Relaxed structures: In0.5625Al0.4375As0.9375Sb0.0625/In0.625Ga0.375As on InP(001)

Each layer is strained to the substrate's lattice, and an alloy is one quasirandom cell.

A superlattice of the two layers (Al10As47Ga7In31Sb), relaxed in r2SCAN:
96
Lattice="8.3226 0 0 0 8.3226 0 0 0 35.7918" pbc="T T T"
In 0.031 8.307 0.737
In 0.017 4.181 0.823
Al 4.146 4.182 0.791
Al 4.134 8.309 0.789
As 6.155 0.004 2.165
As 6.125 4.165 2.226
As 2.201 4.265 2.273
As 2.17 8.235 2.261
In 2.123 2.092 3.73
Al 2.121 6.247 3.709
In 6.183 2.058 3.773
In 6.189 6.272 3.772
As 0.125 6.224 5.122
As 0.012 2.111 5.245
As 4.014 6.33 5.259
As 4.129 2.009 5.385
In 0.138 8.295 6.72
Al 4.021 8.297 6.721
In 0.048 4.206 6.806
In 4.123 4.206 6.809
Sb 6.15 8.214 8.215
As 6.239 4.267 8.327
As 2.096 4.158 8.445
As 2.196 8.321 8.351
Al 2.13 6.255 9.738
Al 2.133 2.059 9.75
In 6.194 2.131 9.82
Al 6.203 6.17 9.826
As 0.026 6.253 11.024
As 0.131 2.059 11.14
As 4.14 6.226 11.215
As 4.028 2.081 11.328
In 0.075 4.195 12.624
Al 4.113 4.188 12.639
Al 4.131 8.283 12.632
In 0.046 8.278 12.671
As 6.157 4.16 13.981
As 6.13 8.316 14.036
As 2.195 4.275 14.154
As 2.215 8.197 14.166
In 2.139 2.083 15.59
In 6.181 2.099 15.58
Al 2.141 6.225 15.631
In 6.186 6.216 15.589
As 0.094 6.241 16.978
As 8.32 2.073 17.06
As 4.07 6.151 17.148
As 4.16 2.161 17.228
In 0.027 4.18 18.59
Ga 4.139 4.175 18.609
In 0.027 8.297 18.597
In 4.144 8.296 18.663
As 6.141 4.185 20.016
As 2.186 4.163 20.09
As 2.066 8.318 20.224
As 6.265 8.305 20.157
In 6.208 2.127 21.632
In 2.117 2.123 21.726
In 2.118 6.198 21.732
In 6.208 6.198 21.672
As 8.287 2.192 23.202
As 8.296 6.132 23.218
As 4.202 2.08 23.311
As 4.193 6.243 23.327
Ga 8.273 4.159 24.648
Ga 4.208 0.003 24.676
In 8.273 0.005 24.654
Ga 4.198 4.158 24.66
As 2.071 4.16 25.913
As 2.181 0.002 26.024
As 6.237 4.161 26.092
As 6.138 0.001 26.204
In 2.106 2.121 27.52
Ga 6.206 2.119 27.522
In 2.107 6.202 27.521
Ga 6.206 6.205 27.524
As 8.218 2.083 28.919
As 8.218 6.242 28.925
As 4.257 2.195 29.012
As 4.258 6.131 29.018
In 4.203 0.005 30.452
In 8.27 0.005 30.495
Ga 4.214 4.159 30.479
In 8.28 4.159 30.497
As 2.199 4.161 31.885
As 2.097 0.006 31.977
As 6.128 4.15 31.995
As 6.213 0.016 32.085
In 2.144 2.111 33.517
In 2.146 6.218 33.507
In 6.168 2.108 33.624
In 6.171 6.22 33.574
As 0.029 2.117 35.036
As 0.015 6.209 34.996
As 4.14 6.242 35.218
As 4.115 2.088 35.258
